Relaxed structures: amorphous Si37La36Al20Ta7 oxide

A learned potential made each cell by melting and quenching, and set its density. DFT then relaxed only the atoms.

A cell of the glass (Al6La10O51Si11Ta2), relaxed in r2SCAN:
80
Lattice="10.457 0 0 0 10.457 0 0 0 10.457" pbc="T T T"
O 7.551 6.474 0.092
O 2.857 2.115 0.238
O 9.053 2.773 0.636
Ta 8.061 4.422 0.589
O 6.207 8.692 0.787
O 0.03 0.411 0.899
La 3.133 8.774 0.869
La 5.108 2.723 0.994
O 3.8 4.965 0.95
O 6.99 0.856 1.319
O 9.645 5.452 1.323
O 10.127 8.178 1.256
La 1.002 2.612 1.621
Si 10.405 9.649 1.957
Al 6.227 9.9 2.023
O 7.15 3.864 2.117
O 4.553 0.097 2.196
Al 9.667 6.868 2.354
Si 3.657 5.534 2.515
O 3.643 7.12 2.574
O 1.422 9.503 2.669
O 9.108 9.916 2.92
O 2.212 4.864 2.992
O 2.673 1.807 3.081
La 7.978 1.907 3.243
O 4.782 4.71 3.357
Si 3.969 1.01 3.462
O 10.073 2.64 3.488
O 0.588 6.877 3.46
O 8.39 7.165 3.515
O 5.209 2.158 3.681
O 6.676 9.545 3.782
Si 1.367 5.663 4.16
Al 8.398 8.812 4.191
Si 5.349 3.655 4.49
O 3.965 10.388 4.694
La 1.838 8.723 4.813
O 6.899 3.859 4.891
O 0.363 4.66 4.902
O 9.969 8.911 5.128
Al 10.193 2.895 5.249
O 2.315 6.333 5.29
Al 5.589 9.867 5.25
O 8.875 1.597 5.537
La 8.477 5.759 5.54
O 4.463 3.658 5.835
O 6.428 0.778 5.91
O 1.162 2.309 6.036
O 7.81 8.213 6.109
O 5.278 8.523 6.321
Si 7.791 1.173 6.666
O 9.382 3.84 6.672
La 2.396 4.255 6.803
O 6.546 6.119 6.94
Si 6.483 7.736 7.05
O 0.866 9.978 7
Ta 9.672 8.91 7.141
O 9.932 7.012 7.213
Al 1.088 1.238 7.406
O 8.386 10.334 7.467
O 7.554 2.142 7.93
La 5.967 3.804 7.861
O 2.613 1.742 8.05
Si 9.902 3.652 8.208
O 10.267 2.039 8.465
O 0.805 4.51 8.486
O 6.688 8.143 8.635
O 3.812 4.886 8.693
O 9.813 8.914 9.038
O 8.841 4.5 9.112
O 4.952 1.91 9.249
Si 3.436 1.315 9.374
La 10.31 6.644 9.57
O 3.358 10.181 9.654
La 8.602 0.714 9.85
Si 3.635 5.832 9.973
O 6.416 4.048 10.109
O 2.286 6.731 10.1
O 4.848 6.937 10.061
Si 6.39 7.512 10.14

A cell of the glass (Al6La10O51Si11Ta2), relaxed in r2SCAN:
80
Lattice="10.457 0 0 0 10.457 0 0 0 10.457" pbc="T T T"
O 8.568 4.699 0.327
La 3.979 1.902 0.916
Si 1.511 5.178 1.194
La 4.786 7.458 1.428
O 8.296 6.96 1.543
La 7.797 2.383 1.553
Si 8.995 5.467 1.699
O 2.762 6.073 1.652
O 6.173 0.901 1.785
O 1.78 3.699 1.885
O 0.156 5.732 1.916
O 1.268 9.678 1.924
O 9.13 9.833 2.16
O 0.025 1.656 2.339
O 5.857 3.538 2.285
O 4.026 9.822 2.403
Si 0.073 0.038 2.706
Al 8.255 8.333 2.663
O 8.619 4.48 2.946
O 2.562 1.465 3.049
Si 1.348 2.518 2.956
O 6.551 8.725 2.992
Al 5.654 10.261 2.967
O 5.603 6.104 3.141
Si 5.586 4.518 3.499
Ta 2.501 9.342 3.564
O 3.603 7.778 3.707
O 8.004 2.06 4.079
O 8.917 7.655 4.114
La 2.363 5.69 4.19
O 1.169 7.892 4.182
O 0.594 10.376 4.235
O 4.19 4.169 4.284
O 1.038 3.181 4.394
Al 8.29 3.755 4.552
O 5.717 0.322 4.688
O 6.651 4.469 4.796
Si 10.263 7.465 4.99
La 5.837 7.442 5.137
Al 7.292 1.033 5.31
O 0.161 5.916 5.319
O 3.117 9.952 5.262
O 8.171 10.094 5.837
La 1.488 1.344 5.979
Al 4.544 0.221 6.064
O 9.142 3.806 6.071
O 3.998 6.435 6.296
O 10.027 8.313 6.372
O 3.741 1.694 6.501
La 5.019 3.559 6.457
O 6.81 2.069 6.649
Al 0.201 4.596 6.612
O 2.086 4.753 6.602
O 7.475 7.573 6.744
Si 8.52 8.838 6.78
O 5.456 9.804 7.283
Si 3.024 5.803 7.432
O 0.496 2.956 7.686
O 10.076 5.528 8.052
O 0.973 0.519 8.278
La 8.335 2.946 8.266
O 6.629 4.743 8.251
O 2.04 6.8 8.259
O 4.015 4.933 8.418
O 8.5 9.227 8.365
Si 0.898 2.034 9.016
Si 0.674 6.273 9.037
Ta 6.112 10.134 9.097
La 7.828 6.75 9.302
Si 5.387 4.702 9.359
O 7.334 1.047 9.497
O 10.331 7.477 9.739
O 9.936 1.879 9.848
La 10.161 9.842 9.848
O 4.569 0.174 9.873
O 2.195 2.276 9.884
O 5.333 3.246 9.975
O 1.252 5.143 10.069
O 6.442 8.568 10.09
O 5.629 5.987 10.285

A cell of the glass (Al5La11O51Si11Ta2), relaxed in r2SCAN:
80
Lattice="10.5086 0 0 0 10.5086 0 0 0 10.5086" pbc="T T T"
O 1.803 1.188 0.059
O 9.875 2.413 0.289
O 5.281 9.172 0.459
Ta 1.511 8.005 0.658
Ta 0.139 0.766 0.795
O 5.521 1.36 1.082
La 10.047 4.577 1.109
O 0.211 9.275 1.052
La 7.407 9.371 1.254
O 4.929 5.616 1.483
La 3.436 0.404 1.601
O 0.902 6.602 1.688
O 2.949 8.493 1.989
La 6.013 3.561 2.144
O 9.061 0.654 2.192
O 8.532 6.152 2.324
O 1.22 0.871 2.508
O 8.466 3.237 2.724
O 3.642 3.077 2.818
O 1.103 4.251 2.993
O 6.523 7.867 2.976
Si 8.875 1.807 3.35
Si 7.412 6.565 3.42
La 4.145 7.162 3.411
Si 2.467 3.726 3.706
O 6.292 5.401 3.839
O 3.348 0.506 4.125
La 0.037 6.249 4.087
O 7.602 1.269 4.232
Al 1.489 0.955 4.25
O 10.121 1.88 4.419
O 3.041 5.03 4.576
O 1.733 7.729 4.693
O 8.239 6.722 4.821
O 1.896 2.661 4.905
Si 4.293 0.33 5.433
O 4.734 9.278 5.487
O 1.084 10.273 5.505
O 5.586 1.346 5.627
Al 0.241 2.986 5.712
Si 7.209 1.503 5.799
O 10.37 4.694 5.839
Si 1.306 8.71 5.913
La 6.847 5.228 6.179
O 4.557 6.637 6.16
Al 3.615 5.136 6.254
O 7.589 2.981 6.378
O 10.444 8.157 6.644
O 4.758 3.876 6.687
O 7.875 0.468 6.849
O 3.548 0.898 6.766
Al 4.199 8.252 6.824
O 2.493 8.681 7.039
O 0.131 2.215 7.275
Al 4.376 2.338 7.507
O 2.455 5.19 7.575
O 7.903 6.752 7.76
La 0.137 5.997 7.967
La 8.599 9.19 8.046
La 1.694 0.535 8.234
O 4.966 8.632 8.34
O 2.842 2.713 8.372
La 8.793 2.28 8.688
O 5.38 1.716 8.78
Si 2.54 4.2 8.921
O 10.06 0.171 9.378
Si 7.671 6.42 9.362
O 0.851 7.511 9.485
O 1.125 4.463 9.629
O 8.8 5.264 9.601
O 6.13 5.941 9.618
O 3.867 4.555 9.807
Si 4.294 8.652 9.806
O 7.403 0.484 9.889
O 2.877 9.444 9.96
Si 6.244 1.634 10.139
O 3.765 7.108 10.148
O 7.983 7.865 10.054
O 6.962 3.071 10.403
Si 4.701 5.796 10.416

A cell of the glass (Al6La10O49Si10Ta2), relaxed in r2SCAN:
77
Lattice="10.3286 0 0 0 10.3286 0 0 0 10.3286" pbc="T T T"
La 7.175 5.397 0.06
O 3.488 9.102 0.064
Si 8.469 1.88 0.302
O 1.258 2.412 0.652
O 7.783 3.265 0.751
Al 4.318 3.418 0.98
O 5.182 4.94 1.131
O 1.92 7.215 1.146
Si 2.509 8.739 1.337
O 9.499 8.787 1.337
La 5.425 9.888 1.437
O 9.152 1.266 1.636
O 1.516 9.941 1.635
O 6.282 7.781 1.732
O 2.836 3.942 1.857
O 0.155 4.446 1.894
O 5.044 2.131 1.977
Si 1.321 3.332 1.997
Al 10.176 10.21 2.096
O 7.798 5.765 2.361
O 3.562 8.575 2.601
La 10.15 6.696 2.685
La 3.789 6.069 2.76
Si 6.974 7.05 3.027
La 8.58 3.463 3.244
O 0.977 2.399 3.292
Si 5.244 1.953 3.622
O 5.057 0.32 3.744
O 8.1 7.951 3.771
O 1.725 5.674 3.895
O 10.222 10.264 3.87
O 5.759 6.618 4.034
O 6.771 2.205 4.103
O 4.256 2.923 4.469
O 9.412 5.351 4.634
Ta 0.646 1.334 4.987
La 3.666 9.277 5.049
O 0.781 7.795 5.067
O 2.587 0.952 5.294
O 9.316 2.227 5.251
Si 1.715 6.484 5.308
O 3.314 6.878 5.387
O 7.119 4.516 5.527
La 8.998 8.743 5.77
Al 3.33 2.576 5.956
O 1.507 2.955 6.036
Si 8.487 5.315 5.954
La 5.354 5.972 6.401
O 0.265 0.091 6.51
La 7.324 2.397 6.581
O 8.015 6.726 6.592
O 1.256 5.765 6.725
O 5.163 8.387 6.866
Al 0.633 4.121 6.97
O 3.725 4.147 7.069
O 9.204 4.318 7.06
O 4.718 1.951 7.15
O 7.567 0.128 7.376
O 2.707 9.289 7.484
Al 1.15 9.983 7.979
Si 4.642 3.283 8.144
O 6.104 4.053 8.221
Ta 4.161 8.614 8.447
O 1.527 1.158 8.72
O 1.033 3.826 8.703
O 3.869 6.827 8.739
O 0.449 8.628 8.888
Si 7.2 9.959 8.853
O 7.962 8.606 9.234
O 5.63 9.662 9.213
La 1.398 6.212 9.291
O 9.508 2.098 9.397
Si 0.811 2.372 9.444
O 4.087 3.012 9.631
O 7.384 0.791 10.045
Al 9.456 8.224 10.018
O 9.585 6.468 10.166

A cell of the glass (Al6La10O49Si10Ta2), relaxed in r2SCAN:
77
Lattice="10.3286 0 0 0 10.3286 0 0 0 10.3286" pbc="T T T"
Al 2.196 7.97 0.071
Si 6.426 0.229 0.203
O 3.795 7.19 0.168
O 7.757 1.202 0.385
Si 7.086 5.418 0.352
O 7.95 6.774 0.546
O 7.939 4.021 0.599
O 4.231 2.644 0.874
O 0.129 2.669 1.137
O 0.125 5.273 1.196
O 5.833 5.33 1.412
Ta 9.589 0.858 1.495
Al 4.471 6.476 1.627
O 1.469 8.352 1.648
O 5.807 0.221 1.724
O 8.818 9.442 1.672
La 2.405 3.623 1.995
Ta 9.317 4.09 2.229
La 6.155 2.697 2.369
O 5.3 7.808 2.475
O 0.656 0.375 2.737
O 8.619 2.242 2.729
O 3.568 5.508 2.802
La 7.682 7.618 2.757
Al 4.847 9.491 2.78
O 3.189 9.909 2.808
O 8.074 5.259 2.914
Si 1.68 9.371 2.886
O 4.121 2.573 3.577
O 0.139 4.513 3.791
O 1.291 8.905 4.415
O 5.532 9.768 4.352
O 6.623 3.578 4.661
La 4.976 5.381 4.844
O 1.834 2.19 4.93
Si 3.452 2.264 5.031
O 6.859 6.942 5.075
Si 10.118 5.074 5.311
O 9.414 6.595 5.446
La 0.201 0.724 5.518
O 8.416 9.074 5.564
O 3.904 0.878 5.801
O 8.019 1.548 5.831
Si 7.619 3.144 5.844
Si 4.773 9.823 5.769
O 3.816 3.557 5.948
O 9.091 3.915 5.883
Si 8.084 7.494 5.981
O 1.15 5.301 6.153
O 3.905 8.505 6.227
La 1.675 7.797 6.459
Al 7.601 10.304 6.63
O 5.939 9.844 6.917
O 4.851 5.765 7.145
O 6.979 3.49 7.312
O 0.74 9.614 7.285
O 7.82 7.516 7.577
O 0.627 1.801 7.738
La 2.122 3.614 7.741
Al 5.646 4.442 8.017
O 8.425 0.194 8.126
La 5.325 7.768 8.389
Al 1.424 0.337 8.745
O 4.485 3.333 8.673
La 8.965 2.459 8.863
O 10.271 4.487 8.88
O 2.734 1.568 9.196
O 6.412 5.465 9.214
O 2.375 9.205 9.204
O 5.386 0.997 9.544
La 9.008 8.627 9.462
O 0.913 6.919 9.597
Si 4.188 2.093 9.679
O 6.664 9.084 9.945
Si 0.751 5.326 10.004
O 0.063 0.381 10.102
O 2.207 4.603 10.105

A cell of the glass (Al5La11O51Si11Ta2), relaxed in r2SCAN:
80
Lattice="10.5086 0 0 0 10.5086 0 0 0 10.5086" pbc="T T T"
O 3.063 4.142 0.05
O 3.693 8.096 0.081
O 10.398 5.248 0.242
O 6.912 0.505 0.256
La 4.474 0.014 0.525
Si 2.121 8.35 0.592
Si 8.323 10.459 0.872
Al 2.461 2.86 1.228
La 4.052 5.868 1.278
O 6.35 6.391 1.257
O 2.158 9.688 1.472
O 1.827 7.128 1.608
O 3.801 1.867 1.74
O 0.797 2.538 1.732
O 8.971 1.148 1.82
O 8.098 9.203 1.906
O 6.164 3.213 2.026
La 0.404 5.269 2.449
O 2.698 4.268 2.535
O 5.469 0.113 2.569
Si 9.946 2.202 2.555
O 9.201 3.635 2.758
O 9.246 6.947 2.773
La 7.311 5.126 2.983
Ta 5.353 1.881 3.088
Si 8.516 8.325 3.215
O 4.861 5.97 3.449
La 1.303 8.862 3.677
O 10.317 1.587 4.052
O 7.2 7.826 4.118
Al 2.996 3.898 4.223
O 9.461 9.231 4.179
O 4.04 2.537 4.372
O 6.547 1.828 4.602
O 2.615 7.028 4.612
O 1.375 3.869 4.828
Si 4.107 6.4 4.806
O 2.415 9.991 5.12
O 7.111 4.593 5.195
Al 0.471 2.522 5.417
O 9.897 5.583 5.439
La 8.369 0.669 5.539
O 3.742 4.947 5.524
O 5.151 7.259 5.727
Si 6.707 7.764 5.691
O 9.515 3.019 6.294
O 6.717 9.289 6.323
Si 2.604 0.333 6.45
La 5.432 3.062 6.421
O 1.526 1.559 6.474
Ta 8.505 4.805 6.46
O 7.698 6.876 6.621
O 4.175 0.673 6.693
La 1.391 5.574 6.692
O 0.637 7.829 7.243
O 9.555 0.015 7.332
Al 5.619 10.345 7.345
O 6.68 1.211 7.54
O 7.229 3.944 7.686
O 2.136 9.993 7.821
O 2.207 3.838 8.038
O 3.078 7.425 8.004
Si 1.81 8.429 8.14
O 9.601 5.395 8.169
La 8.996 8.444 8.202
O 5.136 9.359 8.698
O 4.641 2.86 8.831
La 0.206 1.288 8.86
Al 4.508 7.77 8.972
Si 3.098 3.2 9.205
O 5.462 6.365 9.386
O 9.341 3.08 9.536
La 6.946 2.614 9.592
Si 9.385 4.714 9.654
O 1.265 8.447 9.706
O 7.73 7.688 9.839
O 2.379 1.889 9.95
O 7.792 5.035 10.137
O 9.357 10.228 10.148
Si 6.88 6.425 10.239
